Relaxed surfaces of AlIrF6 (P21/c)

Miller indices refer to the conventional cell with roughly a = 7.2 Å, b = 4.9 Å, c = 5.2 Å, beta = 96.3°. A slab's termination, or an adsorbate's site, needn't be the most stable one. Unless it was free, the lattice is the bulk crystal's, which may come from another functional.

A (210) slab with CO added as an adsorbate (12 Al, 1 C, 72 F, 12 Ir and 1 O atoms), relaxed in r2SCAN with the first 56 atoms held:
98
Lattice="10.2796 0 0 -0.9073 12.1155 0 0 0 22.983" pbc="T T F"
F 6.854 0.266 5.217
F 5.152 5.567 5.237
F 1.316 0.75 5.298
F 1.997 6.225 5.952
F 1.568 3.471 6.061
Ir 0.286 2.146 6.334
F 8.942 1.005 6.361
F 6.939 3.535 6.422
F 7.319 6.187 6.444
Al 5.865 4.816 6.506
Ir 7.152 0.347 7.047
F 4.408 3.764 7.014
F -0.326 6.565 6.957
F 3.309 1.468 7.107
Ir 1.725 0.504 7.252
F 9.517 3.563 7.263
F -0.654 11.259 7.273
F 4.451 11.654 7.302
Al 1.482 6.141 7.497
Al 8.346 6.979 7.564
F 4.053 8.886 7.646
F 8.975 8.67 7.655
F 1.994 10.87 7.702
F 7.031 10.822 7.875
F 5.603 5.276 8.249
F 3.012 5.531 8.267
F 1.496 7.686 8.357
F 6.931 7.668 8.431
Al 4.172 4.179 8.716
F 0.643 5.088 8.662
F 8.463 5.603 8.657
Ir 3.697 10.44 8.671
Ir 8.766 10.352 8.818
Al 9.416 4.11 8.993
F 7.031 0.856 9.08
F 2.72 3.142 9.059
F 7.903 3.208 9.198
F 1.774 0.728 9.258
F 5.357 2.89 9.286
F 0.178 2.703 9.363
F 5.416 10.011 9.649
F 0.251 9.986 9.693
F 3.301 12.113 9.769
F 8.576 11.945 9.999
F 4.703 7.212 10.083
Al 1.663 2.258 10.242
Al 6.802 2.258 10.242
Ir 1.209 8.316 10.242
Ir 6.349 8.316 10.242
F 2.926 9.333 10.169
F -0.508 7.299 10.314
F 7.994 9.42 10.4
F 4.122 4.687 10.484
F 9.396 4.52 10.714
F 2.167 6.646 10.79
F 7.281 6.621 10.834
F 3.144 1.81 11.119
F 8.249 1.576 11.188
F 1.545 3.793 11.223
F 5.695 1.298 11.273
F 0.602 1.373 11.43
Al 4.192 0.404 11.496
F 6.686 3.547 11.534
Ir 3.918 6.3 11.662
Al 9.432 0.314 11.764
Ir 9.002 6.225 11.808
F 1.786 11.537 11.825
F 4.243 11.031 11.865
F 5.736 8.936 12.038
F 0.935 8.943 12.131
F -0.577 11.096 12.213
F 7.131 11.255 12.206
F 5.618 5.885 12.604
F 0.419 5.794 12.791
F 8.661 7.812 12.79
F 3.675 7.962 12.822
Al 4.335 9.623 12.925
Al 0.945 10.485 12.991
F 4.062 0.981 13.223
Ir 1.586 4.042 13.225
F 3.042 5.399 13.2
F 8.218 5.191 13.297
F -0.005 3.081 13.368
F 9.146 0.703 13.465
Ir 6.491 4.252 13.545
F 2.742 10.07 13.547
Al 6.84 11.642 13.947
F 6.565 0.707 13.995
Ir 3.027 2.408 14.144
F 4.658 3.558 14.095
F 5.42 10.278 14.069
F 1.737 1.104 14.444
F 0.429 10.453 14.537
C 7.42 3.052 14.568
F 6.226 5.273 15.128
F 2 3.812 15.179
F 7.612 10.952 15.215
O 8.043 2.52 15.35

A (210) slab with CO added as an adsorbate (12 Al, 1 C, 72 F, 12 Ir and 1 O atoms), relaxed in r2SCAN with the first 56 atoms held:
98
Lattice="10.2796 0 0 -0.9073 12.1155 0 0 0 22.983" pbc="T T F"
F 6.854 0.266 5.217
F 5.152 5.567 5.237
F 1.316 0.75 5.298
F 1.997 6.225 5.952
F 1.568 3.471 6.061
Ir 0.286 2.146 6.334
F 8.942 1.005 6.361
F 6.939 3.535 6.422
F 7.319 6.187 6.444
Al 5.865 4.816 6.506
Ir 7.152 0.347 7.047
F 4.408 3.764 7.014
F -0.326 6.565 6.957
F 3.309 1.468 7.107
Ir 1.725 0.504 7.252
F 9.517 3.563 7.263
F -0.654 11.259 7.273
F 4.451 11.654 7.302
Al 1.482 6.141 7.497
Al 8.346 6.979 7.564
F 4.053 8.886 7.646
F 8.975 8.67 7.655
F 1.994 10.87 7.702
F 7.031 10.822 7.875
F 5.603 5.276 8.249
F 3.012 5.531 8.267
F 1.496 7.686 8.357
F 6.931 7.668 8.431
Al 4.172 4.179 8.716
F 0.643 5.088 8.662
F 8.463 5.603 8.657
Ir 3.697 10.44 8.671
Ir 8.766 10.352 8.818
Al 9.416 4.11 8.993
F 7.031 0.856 9.08
F 2.72 3.142 9.059
F 7.903 3.208 9.198
F 1.774 0.728 9.258
F 5.357 2.89 9.286
F 0.178 2.703 9.363
F 5.416 10.011 9.649
F 0.251 9.986 9.693
F 3.301 12.113 9.769
F 8.576 11.945 9.999
F 4.703 7.212 10.083
Al 1.663 2.258 10.242
Al 6.802 2.258 10.242
Ir 1.209 8.316 10.242
Ir 6.349 8.316 10.242
F 2.926 9.333 10.169
F -0.508 7.299 10.314
F 7.994 9.42 10.4
F 4.122 4.687 10.484
F 9.396 4.52 10.714
F 2.167 6.646 10.79
F 7.281 6.621 10.834
F 3.138 1.806 11.128
F 8.232 1.575 11.195
F 5.682 1.336 11.305
F 1.517 3.759 11.264
F 0.587 1.364 11.436
F 6.711 3.655 11.413
Al 4.189 0.402 11.504
Ir 3.915 6.314 11.658
Al 9.408 0.312 11.779
Ir 9.017 6.216 11.818
F 1.781 11.511 11.765
F 4.259 11.048 11.896
F 5.718 8.93 12.02
F 0.907 8.933 12.134
F -0.597 11.078 12.186
F 7.099 11.256 12.214
F 5.626 6.018 12.63
F 0.434 5.791 12.803
F 8.663 7.783 12.832
F 3.657 7.956 12.822
Al 4.326 9.616 12.934
Al 0.94 10.495 12.955
F 3.073 5.41 13.209
F 3.972 0.901 13.252
F 4.734 3.337 13.287
Ir 1.62 4.039 13.266
F 8.26 5.162 13.32
Ir 6.476 4.305 13.391
F 9.14 0.659 13.497
F 0.067 3.039 13.474
F 2.717 10.053 13.515
F 7.441 2.766 13.901
Al 6.885 11.568 13.991
F 5.418 10.093 14.127
Ir 3.135 2.457 14.167
F 6.504 0.457 14.25
F 0.481 10.666 14.51
F 1.904 1.327 14.951
C 6.233 4.886 15.092
F 7.745 10.702 15.084
F 2.198 3.937 15.194
O 6.068 5.239 16.161

A (210) slab (12 Al, 72 F and 12 Ir atoms), relaxed in r2SCAN with the first 56 atoms held:
96
Lattice="10.2796 0 0 -0.9073 12.1155 0 0 0 22.983" pbc="T T F"
F 6.854 0.266 5.217
F 5.152 5.567 5.237
F 1.316 0.75 5.298
F 1.997 6.225 5.952
F 1.568 3.471 6.061
Ir 0.286 2.146 6.334
F 8.942 1.005 6.361
F 6.939 3.535 6.422
F 7.319 6.187 6.444
Al 5.865 4.816 6.506
Ir 7.152 0.347 7.047
F 4.408 3.764 7.014
F -0.326 6.565 6.957
F 3.309 1.468 7.107
Ir 1.725 0.504 7.252
F 9.517 3.563 7.263
F -0.654 11.259 7.273
F 4.451 11.654 7.302
Al 1.482 6.141 7.497
Al 8.346 6.979 7.564
F 4.053 8.886 7.646
F 8.975 8.67 7.655
F 1.994 10.87 7.702
F 7.031 10.822 7.875
F 5.603 5.276 8.249
F 3.012 5.531 8.267
F 1.496 7.686 8.357
F 6.931 7.668 8.431
Al 4.172 4.179 8.716
F 0.643 5.088 8.662
F 8.463 5.603 8.657
Ir 3.697 10.44 8.671
Ir 8.766 10.352 8.818
Al 9.416 4.11 8.993
F 7.031 0.856 9.08
F 2.72 3.142 9.059
F 7.903 3.208 9.198
F 1.774 0.728 9.258
F 5.357 2.89 9.286
F 0.178 2.703 9.363
F 5.416 10.011 9.649
F 0.251 9.986 9.693
F 3.301 12.113 9.769
F 8.576 11.945 9.999
F 4.703 7.212 10.083
Al 1.663 2.258 10.242
Al 6.802 2.258 10.242
Ir 1.209 8.316 10.242
Ir 6.349 8.316 10.242
F 2.926 9.333 10.169
F -0.508 7.299 10.314
F 7.994 9.42 10.4
F 4.122 4.687 10.484
F 9.396 4.52 10.714
F 2.167 6.646 10.79
F 7.281 6.621 10.834
F 3.147 1.816 11.119
F 8.249 1.627 11.197
F 1.55 3.791 11.226
F 5.703 1.309 11.285
F 0.606 1.375 11.425
F 6.571 3.661 11.405
Al 4.19 0.408 11.488
Ir 3.932 6.281 11.664
Al 9.433 0.337 11.767
Ir 9 6.194 11.813
F 4.235 11.032 11.827
F 1.776 11.548 11.825
F 0.923 8.946 12.127
F 5.766 8.966 12.052
F -0.593 11.101 12.214
F 7.095 11.357 12.236
F 5.665 5.805 12.605
F 0.423 5.767 12.796
F 8.641 7.753 12.836
F 3.724 7.962 12.828
Al 4.353 9.654 12.918
Al 0.936 10.49 12.985
F 4.088 0.968 13.218
Ir 1.598 4.02 13.23
F 8.241 4.988 13.187
F 3.071 5.376 13.211
F 0.017 3.054 13.373
Ir 6.454 4.166 13.44
F 9.199 0.753 13.469
F 2.745 10.066 13.527
F 5.379 10.447 14.039
Al 6.83 11.819 13.978
F 6.663 0.984 14.054
Ir 3.039 2.384 14.145
F 4.67 3.506 14.152
F 1.769 1.052 14.424
F 0.425 10.422 14.532
F 2.009 3.778 15.185
F 6.774 4.211 15.266
F 7.54 11.074 15.252
